Relaxed structures from a DFT study of an O vacancy in amorphous In-Ga-Zn oxide (In:Ga:Zn = 4:2:3)

They can include metastable forms and reference structures, such as a clean host or a free molecule. Learned potentials proposed many of the starting structures, and made any amorphous part.

A periodic cell (Ga16In32O95Zn24, charge +2), relaxed in HSE06:
167
Lattice="12.9624 0 0 0 12.9624 0 0 0 12.9624" pbc="T T T"
In 12.506 2.205 0.004
Zn 4.86 4.32 0.15
In 0.892 5.719 0.162
O 2.33 10.153 0.224
Zn 1.479 11.967 0.529
Zn 2.658 1.731 0.715
Zn 5.195 11.753 0.718
O 9.52 12.474 0.679
O 12.627 12.264 0.924
Ga 9.427 1.307 1.023
O 12.903 4.087 1.094
O 9.795 5.114 1.055
O 7.661 7.582 1.135
O 3.107 12.766 1.127
In 5.985 1.801 1.336
O 4.047 7.427 1.346
O 12.503 9.346 1.264
In 9.8 7.273 1.399
In 7.526 9.661 1.359
In 11.011 10.982 1.377
O 11.023 2.034 1.549
O 6.212 3.835 1.5
Zn 5.91 6.767 1.474
Zn 3.505 9.387 1.612
O 0.915 1.776 1.708
O 5.32 10.057 1.82
O 3.937 2.413 1.999
Zn 11.014 4.066 1.987
O 9.583 9.497 2.018
O 0.996 6.556 2.063
O 8.048 1.352 2.283
O 5.556 12.938 2.281
In 12.757 0.275 2.764
Ga 0.506 3.25 2.859
In 2.818 6.927 2.935
In 12.838 8.127 2.934
O 11.006 7.135 3.029
O 2.186 8.937 3.037
Zn 7.35 12.634 3.057
O 7.55 10.738 3.248
In 3.46 12.735 3.153
Ga 6.394 4.212 3.283
O 6.093 6.008 3.253
O 11.156 12.004 3.269
Ga 3.52 2.866 3.708
O 11.911 4.054 3.696
O 2.007 3.942 3.782
O 1.393 12.188 3.876
Zn 9.091 9.685 4.001
In 5.682 10.201 4.035
Zn 8.613 1.929 4.069
O 7.946 3.777 4.101
O 0.189 1.784 4.2
O 5.199 3.275 4.413
Zn 11.243 5.816 4.383
Zn 1.808 10.265 4.427
O 3.873 11.114 4.397
O 12.668 9.524 4.473
O 3.435 1.25 4.643
Ga 6.593 7.122 4.602
O 5.178 8.271 4.588
O 8.184 8.059 4.681
O 7.355 0.527 4.889
O 2.916 6.411 4.875
O 12.93 6.638 5.092
In 11.7 11.28 5.121
Zn 11.682 2.57 5.184
O 9.846 2.124 5.504
In 1.32 5.129 5.453
In 1.371 0.573 5.605
In 5.662 1.566 5.615
O 9.701 10.743 5.661
O 9.928 5.593 5.809
O 6.375 10.867 5.936
In 8.212 4.336 6.035
In 3.61 8.02 6.011
Zn 8.018 11.862 5.957
O 12.326 0.008 6.143
O 6.938 6.1 6.153
O 1.85 9.203 6.234
In 12.898 8.328 6.298
Zn 4.244 11.386 6.389
O 12.604 3.761 6.525
In 8.921 7.347 6.515
O 2.409 12.081 6.88
O 4.911 0.271 7.012
O 6.971 2.671 6.984
O 10.862 7.934 7.104
O 12.359 10.275 7.09
O 1.862 1.823 7.198
Zn 11.019 4.611 7.226
O 4.344 9.558 7.233
In 9.004 1.748 7.368
O 1.924 4.771 7.376
O 4.351 6.74 7.518
Zn 6.398 9.796 7.578
O 9.302 3.79 7.747
O 8.409 9.169 7.676
In 10.345 9.963 7.708
O 8.124 12.79 7.824
Ga 0.953 3.253 7.861
Ga 6.236 6.354 7.944
In 1.326 10.694 7.932
Zn 3.232 0.68 7.974
Zn 11.843 12.846 7.978
O 8.214 6.412 8.425
Zn 6.16 12.692 8.449
O 0.181 7.646 8.49
O 10.403 1.055 8.705
O 5.65 4.7 8.682
In 3.499 5.225 8.663
Ga 6.449 3.036 8.8
Ga 11.393 7.216 8.783
O 6.195 8.043 8.787
O 11.066 5.448 9.022
In 4.178 8.604 9.107
O 5.768 10.934 9.12
O 10.719 11.459 9.079
O 0.348 12.285 9.119
O 5.856 1.417 9.441
O 0.026 2.775 9.394
Ga 9.133 12.387 9.38
Zn 8.949 4.847 9.461
O 2.27 9.656 9.524
In 8.236 8.245 9.564
O 2.804 3.625 9.676
O 10.412 8.465 9.771
O 3.106 0.492 9.874
O 7.917 3.035 9.932
O 3.186 6.888 10.038
Zn 11.084 1.971 10.216
In 1.146 0.972 10.337
Zn 12.298 4.491 10.287
In 1.175 7.636 10.288
O 8.322 10.961 10.36
In 12.283 11.606 10.926
O 8.944 0.396 10.981
In 6.324 10.314 11.037
In 4.722 0.941 11.107
O 0.368 5.818 11.111
O 4.453 9.099 11.222
In 3.02 10.797 11.197
O 12.154 0.782 11.342
Ga 7.849 1.86 11.344
O 8.664 5.401 11.319
O 12.816 9.36 11.276
Ga 2.714 3.609 11.446
O 7.447 8.486 11.391
O 11.127 3.464 11.548
Ga 10.957 8.917 11.53
O 1.348 12.016 11.528
O 4.744 11.854 11.779
O 1.496 2.308 12.023
O 10.617 10.707 12.037
Ga 8.872 11.719 12.047
Zn 7.458 6.692 12.108
In 3.838 7.138 12.12
O 4.161 2.666 12.208
O 6.444 1.196 12.352
Ga 9.604 4.283 12.4
O 1.732 7.664 12.385
O 5.616 6.056 12.548
O 2.918 5.057 12.615
O 10.659 7.535 12.561
O 8.815 2.594 12.751
Ga 0.784 9.153 12.943
O 7.244 11.053 12.853

A periodic cell (Ga16In32O95Zn24, charge +2), relaxed in r2SCAN:
167
Lattice="12.9624 0 0 0 12.9624 0 0 0 12.9624" pbc="T T T"
In 12.515 2.183 0.008
Zn 4.881 4.35 0.126
In 0.88 5.714 0.148
O 2.334 10.139 0.222
Zn 1.475 11.955 0.536
Zn 2.671 1.697 0.696
Zn 5.188 11.731 0.722
O 9.535 12.511 0.688
O 12.628 12.285 0.915
Ga 9.417 1.344 1.035
O 12.892 4.08 1.088
O 9.794 5.121 1.075
O 7.678 7.563 1.132
O 3.132 12.724 1.086
In 5.96 1.772 1.345
O 4.058 7.427 1.335
O 12.517 9.349 1.277
In 9.83 7.281 1.41
In 7.535 9.653 1.356
In 11.024 10.982 1.383
O 6.147 3.819 1.512
Zn 5.916 6.774 1.466
O 11.024 2.041 1.578
Zn 3.499 9.385 1.621
O 0.94 1.775 1.701
O 5.326 10.03 1.809
Zn 11.013 4.072 2.007
O 9.6 9.488 2.018
O 3.915 2.219 2.109
O 1.015 6.521 2.071
O 8.03 1.365 2.287
O 5.585 12.885 2.295
In 12.752 0.291 2.769
Ga 0.53 3.263 2.845
In 2.854 6.888 2.94
In 12.885 8.119 2.953
O 11.023 7.155 3.056
O 2.201 8.916 3.059
Zn 7.391 12.627 3.06
In 3.483 12.796 3.134
O 6.071 6.011 3.241
O 7.577 10.739 3.25
Ga 6.385 4.215 3.287
O 11.134 12.024 3.277
O 11.934 4.064 3.701
Ga 3.525 2.864 3.768
O 2.034 3.964 3.766
O 1.407 12.206 3.862
Zn 9.117 9.691 3.998
In 5.682 10.22 4.016
Zn 8.624 1.941 4.053
O 7.961 3.792 4.075
O 0.228 1.808 4.201
O 5.207 3.296 4.443
Zn 11.254 5.816 4.381
Zn 1.836 10.29 4.421
O 3.868 11.139 4.394
O 12.691 9.554 4.47
Ga 6.589 7.134 4.582
O 5.166 8.278 4.557
O 3.465 1.249 4.726
O 8.188 8.067 4.65
O 7.383 0.529 4.898
O 2.941 6.384 4.895
O 12.946 6.661 5.063
In 11.704 11.299 5.134
Zn 11.705 2.561 5.177
O 9.867 2.14 5.47
In 1.317 5.129 5.463
In 1.398 0.575 5.61
In 5.658 1.545 5.628
O 9.7 10.735 5.67
O 9.95 5.587 5.804
O 6.383 10.869 5.932
Zn 8.031 11.853 5.947
In 8.219 4.336 6.027
In 3.613 8.023 6.005
O 12.322 0.057 6.145
O 6.942 6.111 6.134
O 1.858 9.221 6.238
In 12.897 8.343 6.295
Zn 4.268 11.386 6.389
O 12.631 3.767 6.506
In 8.93 7.353 6.49
O 2.434 12.08 6.878
O 6.981 2.663 6.984
O 4.939 0.249 7.058
O 10.865 7.933 7.106
O 12.353 10.298 7.096
O 1.907 1.829 7.204
Zn 11.036 4.59 7.22
O 4.375 9.557 7.223
In 9.016 1.728 7.328
O 1.934 4.786 7.403
O 4.365 6.742 7.521
Zn 6.421 9.788 7.573
O 9.324 3.773 7.738
O 8.402 9.166 7.693
In 10.346 9.966 7.74
O 8.133 12.775 7.816
Ga 0.977 3.251 7.852
Ga 6.246 6.345 7.931
In 1.34 10.692 7.933
Zn 3.251 0.664 7.99
Zn 11.865 12.884 7.988
O 8.236 6.377 8.401
O 0.183 7.638 8.472
Zn 6.186 12.664 8.481
O 10.409 1.058 8.702
O 5.678 4.692 8.674
In 3.528 5.209 8.678
Ga 6.476 3.03 8.802
Ga 11.397 7.19 8.78
O 6.212 8.015 8.818
O 11.071 5.418 9.027
In 4.189 8.601 9.107
O 5.769 10.903 9.116
O 10.74 11.463 9.125
O 0.368 12.292 9.102
O 0.094 2.764 9.383
Ga 9.164 12.439 9.377
O 5.939 1.398 9.489
Zn 8.985 4.832 9.458
O 2.272 9.635 9.528
In 8.242 8.175 9.57
O 2.95 3.556 9.703
O 10.417 8.456 9.771
O 3.115 0.441 9.885
O 7.939 3.075 9.953
O 3.195 6.872 10.044
In 1.132 0.997 10.306
Zn 12.304 4.395 10.269
In 1.173 7.608 10.277
Zn 10.793 1.828 10.418
O 8.29 11.104 10.39
In 12.285 11.589 10.918
O 9.074 0.519 10.987
In 4.723 0.935 11.118
O 0.386 5.747 11.075
In 6.337 10.328 11.053
O 4.472 9.094 11.23
In 3.022 10.813 11.187
O 12.138 0.768 11.347
O 8.696 5.45 11.31
O 12.81 9.36 11.266
Ga 7.826 1.889 11.355
O 7.528 8.535 11.423
Ga 2.734 3.602 11.464
Ga 10.952 8.902 11.541
O 1.342 12.024 11.534
O 11.094 3.434 11.554
O 4.767 11.841 11.779
O 1.506 2.304 12.016
Zn 7.492 6.724 12.128
In 3.845 7.147 12.12
O 10.595 10.69 12.063
Ga 8.887 11.757 12.071
O 4.163 2.634 12.296
O 6.465 1.155 12.361
Ga 9.605 4.311 12.406
O 1.713 7.646 12.379
O 5.651 6.068 12.529
O 2.943 5.055 12.627
O 10.738 7.497 12.571
O 8.778 2.638 12.779
Ga 0.78 9.148 12.937
O 7.255 11.081 12.878

A periodic cell (Ga16In32O95Zn24, charge +2), relaxed in HSE06:
167
Lattice="12.9624 0 0 0 12.9624 0 0 0 12.9624" pbc="T T T"
In 12.521 2.197 0.013
Zn 4.881 4.342 0.14
In 0.898 5.704 0.153
O 2.332 10.131 0.216
Zn 1.488 11.952 0.525
Zn 2.664 1.713 0.717
Zn 5.209 11.741 0.715
O 9.535 12.513 0.68
O 12.64 12.259 0.933
Ga 9.411 1.347 1.029
O 12.917 4.08 1.096
O 9.803 5.132 1.063
O 7.676 7.592 1.129
O 3.117 12.744 1.123
In 5.965 1.792 1.335
O 4.051 7.426 1.341
O 12.513 9.347 1.265
In 9.82 7.286 1.408
In 7.539 9.669 1.368
In 11.023 10.986 1.381
O 11.016 2.057 1.54
O 6.183 3.826 1.514
Zn 5.918 6.779 1.474
Zn 3.51 9.387 1.614
O 0.919 1.767 1.71
O 5.33 10.046 1.823
O 3.93 2.336 2.049
Zn 11.028 4.076 1.983
O 9.595 9.506 2.023
O 1.002 6.558 2.051
O 8.037 1.363 2.288
O 5.57 12.92 2.278
In 12.778 0.259 2.775
Ga 0.519 3.242 2.863
In 2.822 6.921 2.928
In 12.855 8.134 2.937
O 11.02 7.147 3.042
O 2.195 8.934 3.043
Zn 7.359 12.638 3.061
In 3.485 12.748 3.15
O 6.11 6.012 3.245
Ga 6.391 4.212 3.292
O 7.562 10.742 3.256
O 11.169 11.998 3.279
Ga 3.528 2.857 3.741
O 11.926 4.053 3.693
O 2.018 3.935 3.79
O 1.417 12.188 3.877
Zn 9.106 9.694 4.008
In 5.69 10.204 4.036
Zn 8.613 1.933 4.07
O 7.949 3.78 4.106
O 0.206 1.777 4.202
O 5.204 3.284 4.434
Zn 11.263 5.815 4.383
Zn 1.83 10.267 4.434
O 3.886 11.121 4.403
O 12.684 9.527 4.482
Ga 6.606 7.127 4.592
O 5.189 8.273 4.584
O 3.47 1.236 4.673
O 8.197 8.063 4.676
O 7.36 0.526 4.894
O 2.933 6.406 4.867
O 12.948 6.638 5.094
In 11.707 11.276 5.137
Zn 11.698 2.572 5.174
O 9.87 2.103 5.485
In 1.339 5.131 5.459
In 1.39 0.558 5.606
In 5.663 1.556 5.628
O 9.71 10.738 5.676
O 9.943 5.587 5.805
O 6.388 10.863 5.94
In 8.216 4.341 6.039
In 3.622 8.015 6.008
Zn 8.028 11.861 5.96
O 6.947 6.102 6.139
O 12.347 -0.001 6.156
O 1.863 9.197 6.24
In 12.909 8.325 6.304
Zn 4.263 11.382 6.4
O 12.623 3.764 6.512
In 8.942 7.346 6.501
O 2.425 12.072 6.888
O 4.932 0.266 7.044
O 6.982 2.66 6.987
O 10.873 7.925 7.113
O 12.368 10.264 7.105
O 1.905 1.829 7.164
Zn 11.032 4.599 7.226
O 4.366 9.546 7.232
In 9.027 1.74 7.342
O 1.949 4.766 7.381
O 4.358 6.732 7.511
Zn 6.417 9.781 7.578
O 9.313 3.776 7.734
O 8.42 9.156 7.692
In 10.357 9.954 7.733
Ga 0.977 3.242 7.832
O 8.138 12.796 7.817
Ga 6.239 6.34 7.924
In 1.335 10.691 7.941
Zn 3.24 0.675 7.981
Zn 11.861 12.873 7.996
O 8.232 6.381 8.398
O 0.184 7.626 8.495
Zn 6.185 12.677 8.47
O 10.411 1.06 8.71
O 5.672 4.69 8.66
In 3.524 5.216 8.667
Ga 6.469 3.03 8.799
Ga 11.398 7.192 8.791
O 6.206 8.012 8.793
O 11.073 5.422 9.03
In 4.191 8.602 9.109
O 5.785 10.911 9.118
O 10.725 11.457 9.098
O 0.361 12.285 9.122
O 0.127 2.768 9.381
Ga 9.166 12.44 9.372
O 5.934 1.402 9.493
Zn 8.977 4.838 9.463
O 2.284 9.65 9.524
In 8.24 8.171 9.551
O 2.944 3.597 9.704
O 10.413 8.452 9.772
O 3.104 0.505 9.88
O 7.923 3.077 9.951
O 3.198 6.88 10.037
In 1.128 1.005 10.317
Zn 12.305 4.388 10.274
In 1.177 7.581 10.284
O 8.287 11.127 10.399
Zn 10.778 1.798 10.454
In 12.307 11.593 10.929
O 9.069 0.529 10.981
In 6.342 10.33 11.042
In 4.717 0.938 11.11
O 0.374 5.75 11.099
O 4.473 9.091 11.224
In 3.025 10.789 11.195
O 8.682 5.443 11.317
O 12.811 9.361 11.271
O 12.159 0.768 11.365
Ga 7.812 1.892 11.351
O 7.504 8.53 11.379
Ga 2.742 3.6 11.461
Ga 10.951 8.923 11.53
O 1.362 12.019 11.528
O 11.089 3.431 11.557
O 4.752 11.846 11.773
O 1.509 2.312 12.029
O 10.612 10.714 12.044
Zn 7.482 6.734 12.123
In 3.847 7.142 12.118
Ga 8.891 11.764 12.067
O 4.177 2.644 12.263
O 6.453 1.164 12.36
Ga 9.596 4.308 12.407
O 1.721 7.645 12.369
O 5.639 6.075 12.542
O 2.941 5.056 12.622
O 10.679 7.543 12.571
O 8.769 2.636 12.77
Ga 0.781 9.14 12.932
O 7.258 11.065 12.87

A periodic cell (Ga16In32O95Zn24, charge +2), relaxed in r2SCAN:
167
Lattice="12.9624 0 0 0 12.9624 0 0 0 12.9624" pbc="T T T"
In 12.478 2.251 0.004
Ga 0.788 9.146 0.003
In 0.969 5.726 0.137
Zn 4.859 4.271 0.16
O 2.323 10.161 0.246
Zn 1.496 11.986 0.552
Zn 2.673 1.758 0.678
Zn 5.158 11.777 0.74
O 9.482 12.364 0.722
O 12.633 12.125 0.901
Ga 9.503 1.208 1.067
O 12.903 4.122 1.085
O 9.747 5.118 1.062
O 3.14 12.786 1.097
O 7.625 7.555 1.154
O 4.076 7.431 1.326
O 12.46 9.198 1.26
In 6.03 1.79 1.353
In 9.753 7.3 1.36
In 7.481 9.633 1.365
In 11.007 10.882 1.397
O 6.287 3.84 1.462
Zn 5.91 6.706 1.456
O 11.157 1.753 1.596
Zn 3.491 9.368 1.613
O 0.956 1.773 1.684
O 5.289 10.072 1.824
O 3.967 2.495 1.928
Zn 11.299 4.797 2.042
O 1.092 6.466 2.079
O 9.573 9.405 2.065
O 8.088 1.329 2.297
O 5.56 12.938 2.321
In 12.608 0.324 2.666
O 11.157 6.797 2.813
Ga 0.503 3.217 2.854
In 2.92 6.878 2.954
In 12.916 8.026 2.959
O 2.182 8.89 3.051
Zn 7.38 12.622 3.068
In 3.401 12.709 3.147
O 7.553 10.728 3.24
Ga 6.412 4.203 3.258
O 6.022 5.988 3.263
O 11.082 11.967 3.256
Ga 3.534 2.86 3.664
O 12.005 4.122 3.732
O 2.019 3.922 3.757
O 1.324 12.171 3.851
Zn 9.072 9.704 4.037
In 5.665 10.211 4.029
Zn 8.648 1.95 4.058
O 7.965 3.797 4.085
O 0.137 1.775 4.173
O 5.218 3.248 4.378
O 12.603 9.481 4.438
Zn 1.784 10.268 4.401
O 3.828 11.091 4.399
Zn 11.224 5.842 4.508
O 3.403 1.251 4.609
Ga 6.585 7.11 4.595
O 5.162 8.261 4.559
O 8.195 8.032 4.654
O 7.398 0.529 4.9
O 2.914 6.377 4.906
O 12.936 6.681 5.033
In 11.713 11.292 5.098
Zn 11.663 2.594 5.171
In 1.273 5.094 5.409
O 9.821 2.213 5.535
In 1.334 0.591 5.574
In 5.67 1.551 5.595
O 9.693 10.753 5.662
O 9.921 5.593 5.86
O 6.373 10.879 5.925
In 8.208 4.314 6.041
In 3.595 8.025 5.999
Zn 8.025 11.865 5.959
O 12.281 0.044 6.146
O 6.945 6.112 6.172
O 1.841 9.233 6.21
In 12.895 8.342 6.296
Zn 4.212 11.392 6.378
O 12.6 3.767 6.527
In 8.883 7.355 6.546
O 2.389 12.108 6.858
O 4.894 0.256 6.986
O 6.961 2.671 6.991
O 10.856 7.931 7.077
O 12.353 10.304 7.063
O 1.862 1.845 7.182
O 4.338 9.578 7.211
Zn 11.016 4.567 7.267
In 8.98 1.745 7.409
O 1.9 4.816 7.358
O 4.379 6.765 7.521
Zn 6.388 9.815 7.571
O 8.391 9.196 7.663
In 10.347 9.968 7.697
O 9.287 3.805 7.794
O 8.1 12.764 7.839
Ga 0.977 3.278 7.882
In 1.315 10.72 7.928
Zn 3.223 0.695 7.962
Ga 6.261 6.379 7.987
Zn 11.822 12.851 7.983
Zn 6.128 12.692 8.436
O 8.214 6.444 8.484
O 0.179 7.652 8.461
In 3.502 5.229 8.629
O 10.39 1.049 8.73
O 5.665 4.712 8.713
Ga 6.446 3.034 8.82
Ga 11.389 7.21 8.759
O 6.2 8.089 8.806
O 11.059 5.448 9.041
In 4.164 8.608 9.088
O 5.739 10.946 9.12
O 10.719 11.454 9.093
O 0.332 12.29 9.123
O 5.787 1.42 9.393
O 0.001 2.788 9.389
Ga 9.1 12.318 9.386
Zn 8.945 4.847 9.486
O 2.249 9.649 9.514
O 2.759 3.601 9.607
In 8.239 8.345 9.608
O 10.431 8.492 9.732
O 3.096 0.438 9.858
O 7.939 2.943 9.93
O 3.186 6.877 10.022
Zn 11.094 1.997 10.2
In 1.137 0.975 10.332
Zn 12.303 4.503 10.291
In 1.177 7.662 10.275
O 8.326 10.824 10.338
O 8.893 0.285 10.995
In 12.265 11.62 10.97
In 4.721 0.919 11.097
O 0.382 5.829 11.094
In 6.28 10.295 11.05
O 4.426 9.1 11.219
In 2.999 10.812 11.188
O 12.131 0.792 11.344
O 8.626 5.294 11.344
O 12.825 9.35 11.285
Ga 7.885 1.808 11.375
Ga 2.713 3.607 11.389
O 7.397 8.444 11.445
Ga 10.97 8.892 11.506
O 1.343 12.041 11.547
O 11.145 3.471 11.56
O 4.742 11.843 11.792
O 1.479 2.337 12.002
O 10.602 10.662 12.047
Zn 7.467 6.635 12.085
In 3.871 7.127 12.097
Ga 8.86 11.636 12.063
O 4.15 2.658 12.157
O 6.446 1.181 12.357
Ga 9.61 4.225 12.449
O 1.759 7.671 12.385
O 5.628 6.005 12.535
O 10.544 7.493 12.471
O 2.954 5.045 12.569
O 8.905 2.493 12.774
O 7.216 11.031 12.852

A periodic cell (Ga16In32O95Zn24, charge +2), relaxed in HSE06:
167
Lattice="12.9624 0 0 0 12.9624 0 0 0 12.9624" pbc="T T T"
In 12.487 2.267 0.007
In 0.985 5.722 0.134
Zn 4.869 4.274 0.158
O 2.323 10.145 0.235
Zn 1.505 11.968 0.551
Zn 2.671 1.756 0.702
Zn 5.142 11.776 0.737
O 9.488 12.359 0.706
O 12.642 12.11 0.907
O 9.761 5.138 1.047
Ga 9.504 1.203 1.059
O 12.92 4.131 1.085
O 7.623 7.59 1.15
O 3.132 12.777 1.125
In 6.029 1.79 1.349
O 4.066 7.423 1.332
O 12.464 9.207 1.253
In 9.743 7.314 1.36
In 7.486 9.657 1.375
In 11.008 10.888 1.39
O 6.266 3.826 1.491
Zn 5.912 6.727 1.467
O 11.165 1.734 1.569
Zn 3.499 9.366 1.609
O 0.943 1.779 1.691
O 5.294 10.078 1.832
O 3.963 2.486 1.95
Zn 11.32 4.827 2.022
O 1.069 6.501 2.059
O 9.572 9.421 2.063
O 8.098 1.323 2.293
O 5.558 12.949 2.303
In 12.609 0.318 2.656
O 11.145 6.812 2.816
Ga 0.488 3.206 2.869
In 2.881 6.905 2.941
In 12.889 8.044 2.946
O 2.175 8.904 3.038
Zn 7.358 12.629 3.07
O 7.54 10.728 3.247
In 3.403 12.709 3.16
Ga 6.391 4.2 3.281
O 6.056 5.992 3.267
O 11.112 11.948 3.25
Ga 3.519 2.849 3.678
O 11.984 4.111 3.714
O 2.001 3.906 3.78
O 1.333 12.165 3.854
Zn 9.062 9.699 4.041
In 5.667 10.206 4.041
Zn 8.633 1.946 4.067
O 7.932 3.779 4.117
O 0.115 1.754 4.171
O 5.196 3.245 4.401
O 12.592 9.459 4.447
Zn 1.792 10.262 4.406
O 3.846 11.098 4.397
Zn 11.238 5.835 4.508
O 3.387 1.241 4.607
Ga 6.598 7.108 4.604
O 5.185 8.267 4.586
O 8.206 8.024 4.672
O 7.374 0.531 4.896
O 2.919 6.395 4.881
O 12.945 6.662 5.057
In 11.715 11.273 5.092
Zn 11.654 2.607 5.163
In 1.305 5.107 5.417
O 9.819 2.19 5.542
In 1.32 0.569 5.567
In 5.678 1.565 5.613
O 9.7 10.755 5.659
O 9.913 5.591 5.852
O 6.375 10.874 5.928
In 3.606 8.02 6.002
Zn 8.019 11.873 5.969
In 8.204 4.317 6.051
O 12.298 12.953 6.15
O 6.947 6.104 6.173
O 1.848 9.211 6.2
In 12.908 8.331 6.298
Zn 4.204 11.391 6.384
O 12.584 3.773 6.525
In 8.894 7.345 6.55
O 2.378 12.094 6.871
O 4.886 0.271 6.983
O 6.965 2.669 7
O 10.863 7.923 7.077
O 12.368 10.273 7.069
O 1.828 1.827 7.162
O 4.328 9.569 7.22
Zn 11.005 4.581 7.272
O 1.915 4.78 7.348
In 8.993 1.755 7.416
O 4.364 6.75 7.512
Zn 6.382 9.809 7.571
O 8.405 9.18 7.657
In 10.351 9.958 7.675
O 9.275 3.807 7.79
O 8.103 12.787 7.836
Ga 0.95 3.262 7.851
In 1.306 10.716 7.939
Zn 3.205 0.703 7.951
Ga 6.25 6.37 7.973
Zn 11.818 12.835 7.987
Zn 6.127 12.701 8.432
O 8.208 6.442 8.473
O 0.186 7.644 8.474
In 3.498 5.23 8.629
O 10.401 1.062 8.726
O 5.66 4.71 8.7
Ga 6.443 3.033 8.822
Ga 11.395 7.217 8.761
O 6.192 8.079 8.776
O 11.064 5.457 9.04
O 10.692 11.451 9.041
In 4.168 8.607 9.089
O 5.758 10.947 9.123
O 0.321 12.277 9.148
O 5.795 1.42 9.407
O 0.021 2.798 9.391
Ga 9.096 12.317 9.376
Zn 8.935 4.853 9.489
O 2.259 9.658 9.514
O 2.79 3.627 9.631
In 8.24 8.328 9.581
O 10.428 8.484 9.73
O 3.092 0.503 9.854
O 7.922 2.959 9.94
O 3.189 6.886 10.018
Zn 11.125 1.99 10.2
In 1.144 0.977 10.345
Zn 12.303 4.514 10.297
In 1.184 7.652 10.277
O 8.329 10.839 10.341
O 8.888 0.292 10.982
In 6.293 10.291 11.04
In 12.297 11.631 10.995
In 4.721 0.924 11.096
O 0.371 5.845 11.112
O 4.434 9.095 11.211
In 3.008 10.787 11.198
O 12.832 9.341 11.287
O 12.16 0.797 11.354
Ga 7.883 1.812 11.373
Ga 2.726 3.597 11.402
O 8.629 5.297 11.35
O 7.382 8.434 11.39
Ga 10.971 8.912 11.491
O 1.371 12.035 11.544
O 11.151 3.472 11.567
O 4.731 11.848 11.783
O 1.483 2.341 12.012
O 10.628 10.689 12.017
Ga 8.865 11.643 12.048
Zn 7.462 6.644 12.078
In 3.873 7.125 12.095
O 4.154 2.649 12.174
O 6.441 1.199 12.355
Ga 9.611 4.226 12.449
O 1.771 7.667 12.377
O 5.622 6.017 12.548
O 10.506 7.551 12.481
O 2.956 5.046 12.569
O 8.908 2.493 12.768
O 7.229 11.011 12.836
Ga 0.789 9.131 12.96
